Relaxed crystal structures

Ca3Cu2O4Cl2 (I4/mmm), relaxed in r2SCAN+rVV10:
{"group": "I4/mmm", "cell": {"a": 3.828, "c": 21.171}, "sites": [["Cu", "4e", 0, 0, 0.0704], ["O", "8g", 0, 0.5, 0.0747], ["Ca", "2b", 0, 0, 0.5], ["Ca", "4e", 0, 0, 0.3524], ["Cl", "4e", 0, 0, 0.202]]}

Na2CuCl2F2 (I4/mmm), relaxed in r2SCAN+rVV10:
{"group": "I4/mmm", "cell": {"a": 3.996, "c": 14.12}, "sites": [["Cu", "2a", 0, 0, 0], ["F", "4c", 0, 0.5, 0], ["Na", "4e", 0, 0, 0.3757], ["Cl", "4e", 0, 0, 0.166]]}

CuCd2O2Cl2 (I4/mmm), relaxed in r2SCAN+rVV10:
{"group": "I4/mmm", "cell": {"a": 3.851, "c": 14.095}, "sites": [["Cu", "2a", 0, 0, 0], ["O", "4c", 0, 0.5, 0], ["Cd", "4e", 0, 0, 0.3911], ["Cl", "4e", 0, 0, 0.1883]]}

La3CuO5Cl (P4/nmm), relaxed in r2SCAN+rVV10:
{"group": "P4/nmm", "origin": 2, "cell": {"a": 4.003, "c": 19.609}, "sites": [["La", "2c", 0.25, 0.25, 0.0649], ["La", "2c", 0.25, 0.25, 0.2542], ["La", "2c", 0.25, 0.25, 0.6168], ["Cu", "2c", 0.25, 0.25, 0.8406], ["O", "2a", 0.75, 0.25, 0], ["O", "4f", 0.75, 0.25, 0.1595], ["O", "4f", 0.75, 0.25, 0.3187], ["Cl", "2c", 0.25, 0.25, 0.4524]]}

K2Cu2ClF5 (P4/mbm), relaxed in r2SCAN+rVV10:
{"group": "P4/mbm", "cell": {"a": 5.894, "c": 8.469}, "sites": [["K", "2a", 0, 0, 0], ["K", "2b", 0, 0, 0.5], ["Cu", "4f", 0, 0.5, 0.2718], ["Cl", "2d", 0, 0.5, 0], ["F", "2c", 0, 0.5, 0.5], ["F", "8k", 0.2257, 0.7257, 0.2719]]}

Pb2CuO2Cl2 (I4/mmm), relaxed in r2SCAN+rVV10:
{"group": "I4/mmm", "cell": {"a": 3.963, "c": 15.944}, "sites": [["Cu", "2a", 0, 0, 0], ["O", "4c", 0, 0.5, 0], ["Pb", "4e", 0, 0, 0.393], ["Cl", "4e", 0, 0, 0.1801]]}
